Relaxed structures: P-3m1 Pr2O2S(0001) on I-42d CuInSe2(101)

8 cells of Pr2O2S(0001) on 3 of CuInSe2(101), with [1-100] along [11-1]; the film is strained by +2.6% and −0.8% in the plane and −0.7% along its normal. The learned potential PET-MAD placed the film on the substrate, for up to three pairs of terminations. DFT then relaxed up to 6 Å on each side of the interface, with the rest of the substrate held and the rest of the film rigid, and the same atoms of each slab alone.

The interface (30 Cu, 30 In, 48 O, 48 Pr, 24 S and 60 Se atoms), relaxed in r2SCAN+rVV10:
240
Lattice="-2.893 6.4874 0 -14.4651 -6.4874 0 0 0 60.48" pbc="T T F"
Se -12.857 -4.429 7.4
Se -9.964 2.059 7.4
Se -4.178 2.059 7.4
Cu -14.464 -5.808 8.173
Cu -11.571 0.68 8.173
Cu -5.785 0.68 8.173
Cu -14.17 -3.112 8.768
Cu -8.384 -3.112 8.768
Cu -5.491 3.376 8.768
Se -13.161 -0.758 8.947
Se -7.375 -0.758 8.947
Se -4.482 5.729 8.947
In -11.69 -5.101 9.592
In -8.797 1.387 9.592
In -3.011 1.387 9.592
Se -15.82 -3.203 10.406
Se -10.034 -3.203 10.406
Se -7.141 3.284 10.406
In -11.594 -1.179 10.995
In -5.808 -1.179 10.995
In -2.915 5.309 10.995
Se -13.01 -5.686 11.798
Se -10.117 0.802 11.798
Se -4.331 0.802 11.798
Cu -14.465 -3.834 12.29
Cu -8.679 -3.834 12.29
Cu -5.786 2.654 12.29
Se -13.193 -1.889 12.937
Se -7.407 -1.889 12.937
Se -4.514 4.598 12.937
Cu -14.465 0.055 13.584
Cu -8.679 0.055 13.584
Cu -2.893 0.055 13.584
Se -13.019 1.922 14.075
Se -7.233 1.922 14.075
Se -1.447 1.921 14.075
In -11.572 -2.544 14.879
In -5.786 -2.544 14.879
In -2.893 3.944 14.879
Se -15.737 -0.599 15.526
Se -9.951 -0.599 15.526
Se -4.165 -0.599 15.526
In -14.465 -5.142 16.174
In -11.572 1.345 16.174
In -5.786 1.345 16.174
Se -13.019 -3.12 16.978
Se -7.233 -3.12 16.978
Se -4.34 3.368 16.978
Cu -14.465 -1.253 17.469
Cu -8.679 -1.253 17.469
Cu -2.893 -1.253 17.469
Se -13.193 0.691 18.116
Se -7.407 0.691 18.116
Se -1.621 0.691 18.116
Cu -11.572 -3.852 18.763
Cu -8.679 2.635 18.763
Cu -2.893 2.635 18.763
Se -15.912 -1.986 19.254
Se -10.126 -1.986 19.254
Se -7.233 4.502 19.254
In -14.465 -6.451 20.058
In -11.572 0.037 20.058
In -5.786 0.037 20.058
Se -12.844 -4.506 20.705
Se -9.951 1.981 20.705
Se -4.165 1.981 20.705
In -14.465 -2.562 21.353
In -8.679 -2.562 21.353
In -5.786 3.926 21.353
Se -13.019 -0.54 22.156
Se -7.233 -0.54 22.156
Se -1.447 -0.54 22.156
Cu -11.572 -5.16 22.647
Cu -8.679 1.327 22.647
Cu -2.893 1.327 22.647
Se -10.3 -3.216 23.295
Se -7.407 3.271 23.295
Se -1.621 3.271 23.295
Cu -11.572 -1.272 23.942
Cu -5.786 -1.272 23.942
Cu -2.893 5.216 23.942
Se -15.912 0.595 24.433
Se -10.126 0.595 24.433
Se -4.34 0.595 24.433
In -14.465 -3.87 25.237
In -8.679 -3.87 25.237
In -5.786 2.617 25.237
Se -12.844 -1.926 25.884
Se -7.058 -1.926 25.884
Se -4.165 4.561 25.884
In -14.465 0.018 26.532
In -8.679 0.018 26.532
In -2.893 0.018 26.532
Se -7.253 2.019 27.342
Se -1.457 2.051 27.319
Se -10.1 -4.463 27.374
Cu -11.528 -2.57 27.827
Cu -2.902 3.924 27.835
Cu -8.784 3.826 27.907
Se -4.485 -0.74 28.449
Se -16.162 -0.549 28.387
Se -10.289 -0.601 28.492
Cu -5.962 1.039 29.13
Cu -14.551 -5.102 29.199
Cu -11.682 1.276 29.3
Se -4.459 2.95 29.399
Se -13.11 -3.18 29.567
Se -10.122 3.098 29.813
In -14.409 -0.991 30.26
In -5.591 5.137 30.259
In -8.633 -1.248 30.438
In -2.287 2.582 30.676
Se -1.064 0.42 31.191
Se -6.933 0.525 31.243
Se -13.059 0.917 31.298
In -11.789 -3.531 31.79
In -8.426 2.581 31.784
Se -15.991 -1.961 32.029
Se -10.466 -1.378 32.226
Se -6.912 4.555 32.35
O -12.236 -3.326 33.839
O -8.595 2.559 33.884
O -4.873 0.431 34.339
O -11.806 1.115 34.343
O -8.367 -1.374 34.421
O -15.366 -0.473 34.407
O -1.321 1.809 34.355
O -4.397 4.279 34.37
Pr -13.142 -0.741 34.714
Pr -9.73 -3.262 34.805
Pr -6.17 -1.529 34.773
Pr -2.597 -0.066 34.781
Pr -5.767 2.47 34.762
Pr -13.546 -4.976 34.92
Pr -9.553 0.657 34.857
Pr -2.19 3.987 34.913
S -14.343 -2.718 36.733
S -10.872 -1.193 36.691
S -7.198 0.574 36.718
S -14.041 1.35 36.734
S -10.405 2.932 36.74
S -6.851 4.533 36.7
S -3.581 2.12 36.778
S -3.239 6.161 36.81
Pr -8.506 -1.393 38.645
Pr -4.9 0.241 38.647
Pr -11.773 1.047 38.649
Pr -8.154 2.663 38.647
Pr -12.132 -3.02 38.659
Pr -15.384 -0.576 38.654
Pr -1.288 1.85 38.655
Pr -4.538 4.28 38.654
O -13.448 -4.923 39.269
O -9.832 -3.301 39.269
O -6.216 -1.679 39.269
O -13.086 -0.868 39.269
O -2.599 -0.057 39.269
O -9.47 0.753 39.269
O -5.854 2.375 39.269
O -2.238 3.997 39.269
O -12.137 -3.001 41.036
O -8.521 -1.379 41.036
O -15.392 -0.568 41.036
O -4.905 0.243 41.036
O -11.776 1.054 41.036
O -1.288 1.865 41.036
O -8.16 2.675 41.036
O -4.543 4.297 41.036
Pr -13.455 -4.912 41.65
Pr -9.839 -3.29 41.65
Pr -6.223 -1.668 41.65
Pr -13.094 -0.857 41.65
Pr -2.606 -0.046 41.65
Pr -9.477 0.765 41.65
Pr -5.861 2.387 41.65
Pr -2.245 4.009 41.65
S -14.42 -2.745 43.561
S -10.804 -1.123 43.561
S -7.188 0.499 43.561
S -14.059 1.31 43.561
S -3.572 2.121 43.561
S -10.443 2.932 43.561
S -6.826 4.553 43.561
S -3.21 6.175 43.561
Pr -12.131 -3.012 45.472
Pr -8.515 -1.39 45.472
Pr -15.386 -0.579 45.472
Pr -4.899 0.232 45.472
Pr -11.77 1.043 45.472
Pr -1.283 1.854 45.472
Pr -8.153 2.665 45.472
Pr -4.537 4.287 45.472
O -13.448 -4.923 46.087
O -9.832 -3.301 46.087
O -6.216 -1.679 46.087
O -13.086 -0.868 46.087
O -2.599 -0.057 46.087
O -9.47 0.753 46.087
O -5.854 2.375 46.087
O -2.238 3.997 46.087
O -12.137 -3.001 47.853
O -8.521 -1.379 47.853
O -15.392 -0.568 47.853
O -4.905 0.243 47.853
O -11.776 1.054 47.853
O -1.288 1.865 47.853
O -8.16 2.675 47.853
O -4.543 4.297 47.853
Pr -13.449 -4.912 48.495
Pr -9.833 -3.29 48.495
Pr -6.217 -1.668 48.495
Pr -13.088 -0.857 48.495
Pr -2.601 -0.046 48.495
Pr -9.471 0.765 48.495
Pr -5.855 2.387 48.495
Pr -2.239 4.009 48.495
S -14.413 -2.751 50.453
S -10.797 -1.129 50.453
S -7.181 0.493 50.453
S -14.052 1.304 50.453
S -3.564 2.115 50.453
S -10.435 2.926 50.453
S -6.819 4.548 50.453
S -3.203 6.17 50.453
Pr -12.124 -3.016 52.425
Pr -8.507 -1.394 52.425
Pr -15.378 -0.583 52.425
Pr -4.891 0.228 52.425
Pr -11.762 1.039 52.425
Pr -1.275 1.85 52.425
Pr -8.146 2.661 52.425
Pr -4.529 4.282 52.425
O -13.448 -4.909 52.996
O -9.832 -3.287 52.996
O -6.216 -1.665 52.996
O -13.087 -0.854 52.996
O -2.6 -0.043 52.996
O -9.47 0.767 52.996
O -5.854 2.389 52.996
O -2.238 4.011 52.996

The strained slab of P-3m1 Pr2O2S(0001) alone (48 O, 48 Pr and 24 S atoms), relaxed in r2SCAN+rVV10:
120
Lattice="-2.893 6.4874 0 -14.4651 -6.4874 0 0 0 32" pbc="T T F"
O -12.149 -3.015 6.671
O -8.533 -1.393 6.671
O -15.404 -0.582 6.671
O -4.917 0.229 6.671
O -11.788 1.04 6.671
O -1.3 1.851 6.671
O -8.171 2.661 6.671
O -4.555 4.283 6.671
Pr -13.472 -4.913 7.252
Pr -9.855 -3.291 7.252
Pr -6.239 -1.669 7.252
Pr -13.11 -0.858 7.252
Pr -2.623 -0.047 7.252
Pr -9.494 0.764 7.252
Pr -5.877 2.386 7.252
Pr -2.261 4.008 7.252
S -14.437 -2.748 9.176
S -10.821 -1.126 9.176
S -7.204 0.496 9.176
S -14.075 1.307 9.176
S -3.588 2.118 9.176
S -10.459 2.929 9.176
S -6.843 4.551 9.176
S -3.226 6.173 9.176
Pr -12.146 -3.019 11.09
Pr -8.53 -1.397 11.09
Pr -15.4 -0.586 11.09
Pr -4.913 0.225 11.09
Pr -11.784 1.036 11.09
Pr -1.297 1.847 11.09
Pr -8.168 2.658 11.09
Pr -4.552 4.279 11.09
O -13.462 -4.93 11.709
O -9.845 -3.308 11.709
O -6.229 -1.686 11.709
O -13.1 -0.875 11.709
O -2.613 -0.064 11.709
O -9.484 0.747 11.709
O -5.867 2.369 11.709
O -2.251 3.99 11.709
O -12.151 -3.008 13.476
O -8.535 -1.386 13.476
O -15.406 -0.575 13.476
O -4.918 0.236 13.476
O -11.789 1.047 13.476
O -1.302 1.858 13.476
O -8.173 2.669 13.476
O -4.557 4.291 13.476
Pr -13.469 -4.918 14.09
Pr -9.852 -3.296 14.09
Pr -6.236 -1.675 14.09
Pr -13.107 -0.864 14.09
Pr -2.62 -0.053 14.09
Pr -9.491 0.758 14.09
Pr -5.875 2.38 14.09
Pr -2.258 4.002 14.09
S -14.434 -2.752 16.001
S -10.818 -1.13 16.001
S -7.201 0.492 16.001
S -14.072 1.303 16.001
S -3.585 2.114 16.001
S -10.456 2.925 16.001
S -6.84 4.547 16.001
S -3.224 6.169 16.001
Pr -12.145 -3.019 17.912
Pr -8.529 -1.397 17.912
Pr -15.4 -0.586 17.912
Pr -4.912 0.225 17.912
Pr -11.783 1.036 17.912
Pr -1.296 1.847 17.912
Pr -8.167 2.658 17.912
Pr -4.551 4.28 17.912
O -13.462 -4.93 18.527
O -9.845 -3.308 18.527
O -6.229 -1.686 18.527
O -13.1 -0.875 18.527
O -2.613 -0.064 18.527
O -9.484 0.747 18.527
O -5.867 2.369 18.527
O -2.251 3.99 18.527
O -12.151 -3.008 20.293
O -8.535 -1.386 20.293
O -15.406 -0.575 20.293
O -4.918 0.236 20.293
O -11.789 1.047 20.293
O -1.302 1.858 20.293
O -8.173 2.669 20.293
O -4.557 4.291 20.293
Pr -13.463 -4.918 20.935
Pr -9.847 -3.296 20.935
Pr -6.23 -1.675 20.935
Pr -13.101 -0.864 20.935
Pr -2.614 -0.053 20.935
Pr -9.485 0.758 20.935
Pr -5.869 2.38 20.935
Pr -2.253 4.002 20.935
S -14.427 -2.758 22.893
S -10.811 -1.136 22.893
S -7.194 0.486 22.893
S -14.065 1.297 22.893
S -3.578 2.108 22.893
S -10.449 2.919 22.893
S -6.833 4.541 22.893
S -3.216 6.163 22.893
Pr -12.137 -3.023 24.865
Pr -8.521 -1.401 24.865
Pr -15.392 -0.59 24.865
Pr -4.905 0.221 24.865
Pr -11.776 1.032 24.865
Pr -1.288 1.843 24.865
Pr -8.159 2.654 24.865
Pr -4.543 4.276 24.865
O -13.462 -4.916 25.436
O -9.846 -3.294 25.436
O -6.229 -1.672 25.436
O -13.1 -0.861 25.436
O -2.613 -0.05 25.436
O -9.484 0.761 25.436
O -5.868 2.383 25.436
O -2.252 4.004 25.436

The interface (30 Cu, 30 In, 48 O, 48 Pr, 24 S and 60 Se atoms), relaxed in r2SCAN+rVV10:
240
Lattice="-2.893 6.4874 0 -14.4651 -6.4874 0 0 0 60.48" pbc="T T F"
Se -13.08 -0.687 7.368
Se -7.294 -0.687 7.368
Se -4.401 5.8 7.368
Se -15.65 -3.128 8.536
Se -9.864 -3.128 8.536
Se -6.971 3.359 8.536
In -14.028 1.174 8.744
In -8.242 1.174 8.744
In -2.456 1.174 8.744
In -11.549 -1.331 9.311
In -5.763 -1.331 9.311
In -2.87 5.156 9.311
Se -13.145 -5.708 10.271
Se -10.252 0.78 10.271
Se -4.466 0.78 10.271
Cu -14.609 -3.773 10.593
Cu -8.823 -3.773 10.593
Cu -5.93 2.715 10.593
Se -13.173 -1.92 11.306
Se -7.387 -1.92 11.306
Se -4.494 4.567 11.306
Cu -14.447 0.029 11.935
Cu -8.661 0.029 11.935
Cu -2.875 0.029 11.935
Se -13.031 1.921 12.462
Se -7.245 1.921 12.462
Se -1.458 1.921 12.462
In -11.572 -2.544 13.257
In -5.786 -2.544 13.257
In -2.893 3.944 13.257
Se -15.737 -0.599 13.904
Se -9.951 -0.599 13.904
Se -4.165 -0.599 13.904
In -14.465 -5.142 14.552
In -11.572 1.345 14.552
In -5.786 1.345 14.552
Se -13.019 -3.12 15.355
Se -7.233 -3.12 15.355
Se -4.34 3.368 15.355
Cu -14.465 -1.253 15.846
Cu -8.679 -1.253 15.846
Cu -2.893 -1.253 15.846
Se -13.193 0.691 16.494
Se -7.407 0.691 16.494
Se -1.621 0.691 16.494
Cu -11.572 -3.852 17.141
Cu -8.679 2.635 17.141
Cu -2.893 2.635 17.141
Se -15.912 -1.986 17.632
Se -10.126 -1.986 17.632
Se -7.233 4.502 17.632
In -14.465 -6.451 18.436
In -11.572 0.037 18.436
In -5.786 0.037 18.436
Se -12.844 -4.506 19.083
Se -9.951 1.981 19.083
Se -4.165 1.981 19.083
In -14.465 -2.562 19.731
In -8.679 -2.562 19.731
In -5.786 3.926 19.731
Se -13.019 -0.54 20.534
Se -7.233 -0.54 20.534
Se -1.447 -0.54 20.534
Cu -11.572 -5.16 21.025
Cu -8.679 1.327 21.025
Cu -2.893 1.327 21.025
Se -10.3 -3.216 21.673
Se -7.407 3.271 21.673
Se -1.621 3.271 21.673
Cu -11.572 -1.272 22.32
Cu -5.786 -1.272 22.32
Cu -2.893 5.216 22.32
Se -15.912 0.595 22.811
Se -10.126 0.595 22.811
Se -4.34 0.595 22.811
In -14.465 -3.87 23.615
In -8.679 -3.87 23.615
In -5.786 2.617 23.615
Se -12.844 -1.926 24.262
Se -7.058 -1.926 24.262
Se -4.165 4.561 24.262
In -14.465 0.018 24.909
In -8.679 0.018 24.909
In -2.893 0.018 24.909
Se -10.126 -4.447 25.713
Se -7.233 2.041 25.713
Se -1.447 2.041 25.713
Cu -11.572 -2.58 26.204
Cu -5.786 -2.58 26.204
Cu -2.893 3.907 26.204
Se -16.086 -0.636 26.852
Se -10.3 -0.636 26.852
Se -4.514 -0.636 26.852
Cu -5.709 1.354 27.437
Cu -14.457 -5.16 27.528
Cu -11.603 1.282 27.513
Se -10.192 3.186 27.93
Se -4.327 3.225 28
Se -12.895 -3.385 28.066
In -14.423 -1.386 28.743
In -8.711 -1.308 28.799
In -2.925 -1.286 28.804
Se -7.232 0.773 29.197
Se -1.374 0.723 29.447
Se -12.777 0.514 29.484
In -8.819 2.661 30.068
In -11.476 -3.998 30.241
In -2.995 2.649 30.194
Se -4.561 -1.698 30.814
Cu -5.642 0.371 30.807
Se -15.942 -1.77 30.867
Cu -11.05 -0.081 30.924
Cu -14.141 -6.167 30.984
Se -9.802 -2.108 31.079
Se -4.768 2.176 31.969
Se -9.805 1.496 32.105
Se -13.101 -4.452 32.158
Cu -14.364 -2.358 32.424
Cu -8.026 -2.828 32.45
Cu -5.897 4.148 32.534
O -3.437 -1.344 34.122
O -7.191 -2.688 34.188
O -13.985 -1.984 34.245
O -14.407 -6.207 34.381
O -10.638 -4.514 34.361
O -10.441 -0.507 34.388
O -6.759 1.218 34.372
O -3.016 2.782 34.48
Pr -11.643 -2.397 34.839
Pr -14.967 0.143 34.782
Pr -4.453 0.931 34.795
Pr -7.748 3.294 34.846
Pr -15.284 -4.055 34.936
Pr -8.129 -0.628 34.85
Pr -11.348 1.649 34.892
Pr -4.024 4.88 34.942
S -5.765 -1.01 36.744
S -12.999 -4.243 36.785
S -9.385 -2.613 36.795
S -16.219 -1.804 36.813
S -12.675 -0.21 36.788
S -2.184 0.575 36.796
S -9.054 1.477 36.79
S -5.449 3.045 36.781
Pr -14.335 -6.146 38.698
Pr -10.717 -4.521 38.692
Pr -7.111 -2.888 38.694
Pr -13.975 -2.08 38.696
Pr -3.495 -1.278 38.694
Pr -10.37 -0.469 38.692
Pr -6.742 1.157 38.695
Pr -3.124 2.78 38.694
O -15.293 -3.996 39.315
O -11.677 -2.375 39.315
O -8.061 -0.753 39.315
O -14.932 0.058 39.315
O -4.444 0.869 39.315
O -11.315 1.68 39.315
O -7.699 3.302 39.315
O -4.083 4.924 39.315
O -14.344 -6.129 41.081
O -10.728 -4.507 41.081
O -7.112 -2.885 41.081
O -13.983 -2.075 41.081
O -3.495 -1.264 41.081
O -10.366 -0.453 41.081
O -6.75 1.169 41.081
O -3.134 2.791 41.081
Pr -15.3 -3.985 41.696
Pr -11.684 -2.363 41.696
Pr -8.068 -0.741 41.696
Pr -14.939 0.07 41.696
Pr -4.452 0.88 41.696
Pr -11.322 1.691 41.696
Pr -7.706 3.313 41.696
Pr -4.09 4.935 41.696
S -13.011 -4.251 43.606
S -9.395 -2.629 43.606
S -16.266 -1.818 43.606
S -5.778 -1.007 43.606
S -12.649 -0.197 43.606
S -2.162 0.614 43.606
S -9.033 1.425 43.606
S -5.417 3.047 43.606
Pr -14.338 -6.14 45.518
Pr -10.722 -4.518 45.518
Pr -7.106 -2.896 45.518
Pr -13.977 -2.085 45.518
Pr -3.489 -1.274 45.518
Pr -10.36 -0.463 45.518
Pr -6.744 1.158 45.518
Pr -3.128 2.78 45.518
O -15.293 -3.996 46.132
O -11.677 -2.375 46.132
O -8.061 -0.753 46.132
O -14.932 0.058 46.132
O -4.444 0.869 46.132
O -11.315 1.68 46.132
O -7.699 3.302 46.132
O -4.083 4.924 46.132
O -14.344 -6.129 47.898
O -10.728 -4.507 47.898
O -7.112 -2.885 47.898
O -13.983 -2.075 47.898
O -3.495 -1.264 47.898
O -10.366 -0.453 47.898
O -6.75 1.169 47.898
O -3.134 2.791 47.898
Pr -15.295 -3.985 48.54
Pr -11.678 -2.363 48.54
Pr -8.062 -0.741 48.54
Pr -14.933 0.07 48.54
Pr -4.446 0.88 48.54
Pr -11.317 1.691 48.54
Pr -7.7 3.313 48.54
Pr -4.084 4.935 48.54
S -13.004 -4.257 50.498
S -9.387 -2.635 50.498
S -16.258 -1.824 50.498
S -5.771 -1.013 50.498
S -12.642 -0.202 50.498
S -2.155 0.609 50.498
S -9.026 1.419 50.498
S -5.41 3.041 50.498
Pr -14.33 -6.144 52.47
Pr -10.714 -4.522 52.47
Pr -7.098 -2.9 52.47
Pr -13.969 -2.089 52.47
Pr -3.482 -1.278 52.47
Pr -10.353 -0.468 52.47
Pr -6.736 1.154 52.47
Pr -3.12 2.776 52.47
O -15.294 -3.983 53.041
O -11.677 -2.361 53.041
O -8.061 -0.739 53.041
O -14.932 0.072 53.041
O -4.445 0.883 53.041
O -11.316 1.694 53.041
O -7.699 3.316 53.041
O -4.083 4.938 53.041
